Relaxed surfaces of Ni12Co8N4Cs (P4/mmm)

Miller indices refer to the conventional cell with roughly a = 5.0 Å, c = 13.3 Å. A slab's termination, or an adsorbate's site, needn't be the most stable one. Unless it was free, the lattice is the bulk crystal's, which may come from another functional.

A (001) slab (16 Co, 2 Cs, 8 N and 24 Ni atoms, net moment 30.7 μB), relaxed in RPBE:
50
Lattice="7.0326 0 0 0 7.0326 0 0 0 30.3767" pbc="T T F"
Cs 0 0 8.577
N 1.746 1.746 10.915
N 5.286 1.746 10.915
N 1.746 5.286 10.915
N 5.286 5.286 10.915
Co 3.516 1.756 11.507
Co 1.756 3.516 11.507
Co 5.276 3.516 11.507
Co 3.516 5.276 11.507
Co 1.764 0 11.558
Co 5.269 0 11.558
Co 0 1.764 11.558
Co 0 5.269 11.558
Ni 0 0 13.384
Ni 3.516 0 13.375
Ni 1.764 1.764 13.407
Ni 5.268 1.764 13.407
Ni 0 3.516 13.375
Ni 3.516 3.516 13.353
Ni 1.764 5.268 13.407
Ni 5.268 5.268 13.407
Ni 1.757 0 15.188
Ni 5.275 0 15.188
Ni 0 1.757 15.188
Ni 3.516 1.759 15.189
Ni 1.759 3.516 15.189
Ni 5.274 3.516 15.189
Ni 0 5.275 15.188
Ni 3.516 5.274 15.189
Ni 0 0 17.024
Ni 3.516 0 17.002
Ni 1.752 1.752 16.97
Ni 5.281 1.752 16.97
Ni 0 3.516 17.002
Ni 3.516 3.516 16.992
Ni 1.752 5.281 16.97
Ni 5.281 5.281 16.97
Co 3.516 1.753 18.818
Co 1.753 3.516 18.818
Co 5.28 3.516 18.818
Co 3.516 5.28 18.818
Co 1.76 0 18.87
Co 5.272 0 18.87
Co 0 1.76 18.87
Co 0 5.272 18.87
N 1.77 1.77 19.462
N 5.263 1.77 19.462
N 1.77 5.263 19.462
N 5.263 5.263 19.462
Cs 3.516 3.516 21.799

A (001) slab with H added as an adsorbate (16 Co, 2 Cs, 1 H, 8 N and 24 Ni atoms, net moment 29.3 μB), relaxed in RPBE with the first 37 atoms held:
51
Lattice="7.0326 0 0 0 7.0326 0 0 0 30.3767" pbc="T T F"
Cs 0 0 7.327
N 1.746 1.746 9.665
N 5.286 1.746 9.665
N 1.746 5.286 9.665
N 5.286 5.286 9.665
Co 1.764 0 10.308
Co 5.269 0 10.308
Co 0 1.764 10.308
Co 3.516 1.756 10.257
Co 1.756 3.516 10.257
Co 5.276 3.516 10.257
Co 0 5.269 10.308
Co 3.516 5.276 10.257
Ni 0 0 12.134
Ni 3.516 0 12.125
Ni 0 3.516 12.125
Ni 3.516 3.516 12.103
Ni 1.764 1.764 12.157
Ni 5.268 1.764 12.157
Ni 1.764 5.268 12.157
Ni 5.268 5.268 12.157
Ni 1.757 0 13.938
Ni 5.275 0 13.938
Ni 0 1.757 13.938
Ni 3.516 1.759 13.939
Ni 1.759 3.516 13.939
Ni 5.274 3.516 13.939
Ni 0 5.275 13.938
Ni 3.516 5.274 13.939
Ni 1.752 1.752 15.72
Ni 5.281 1.752 15.72
Ni 3.516 3.516 15.742
Ni 1.752 5.281 15.72
Ni 5.281 5.281 15.72
Ni 0 0 15.774
Ni 3.516 0 15.752
Ni 0 3.516 15.752
Co 3.516 1.751 17.567
Co 1.751 3.516 17.567
Co 5.281 3.516 17.567
Co 3.516 5.281 17.567
Co 1.773 0 17.659
Co 5.259 0 17.659
Co 0 1.773 17.659
Co 0 5.259 17.659
H 0 0 17.758
N 1.795 1.795 18.232
N 5.237 1.795 18.232
N 1.795 5.237 18.232
N 5.237 5.237 18.232
Cs 3.516 3.516 20.55

A (001) slab with H added as an adsorbate (16 Co, 2 Cs, 1 H, 8 N and 24 Ni atoms, net moment 29.6 μB), relaxed in RPBE with the first 37 atoms held:
51
Lattice="7.0326 0 0 0 7.0326 0 0 0 30.3767" pbc="T T F"
Cs 0 0 7.327
N 1.746 1.746 9.665
N 5.286 1.746 9.665
N 1.746 5.286 9.665
N 5.286 5.286 9.665
Co 1.764 0 10.308
Co 5.269 0 10.308
Co 0 1.764 10.308
Co 3.516 1.756 10.257
Co 1.756 3.516 10.257
Co 5.276 3.516 10.257
Co 0 5.269 10.308
Co 3.516 5.276 10.257
Ni 0 0 12.134
Ni 3.516 0 12.125
Ni 0 3.516 12.125
Ni 3.516 3.516 12.103
Ni 1.764 1.764 12.157
Ni 5.268 1.764 12.157
Ni 1.764 5.268 12.157
Ni 5.268 5.268 12.157
Ni 1.757 0 13.938
Ni 5.275 0 13.938
Ni 0 1.757 13.938
Ni 3.516 1.759 13.939
Ni 1.759 3.516 13.939
Ni 5.274 3.516 13.939
Ni 0 5.275 13.938
Ni 3.516 5.274 13.939
Ni 1.752 1.752 15.72
Ni 5.281 1.752 15.72
Ni 3.516 3.516 15.742
Ni 1.752 5.281 15.72
Ni 5.281 5.281 15.72
Ni 0 0 15.774
Ni 3.516 0 15.752
Ni 0 3.516 15.752
Co 1.753 3.529 17.549
Co 3.504 5.28 17.549
Co 5.272 0.005 17.608
Co 3.528 1.758 17.608
Co 7.028 1.76 17.608
Co 5.274 3.505 17.608
Co 0.01 5.272 17.603
Co 1.761 7.022 17.603
N 1.764 1.772 18.144
N 5.261 5.268 18.144
N 1.767 5.266 18.244
N 5.282 1.751 18.462
H 5.334 1.699 19.489
Cs 3.133 3.9 20.617
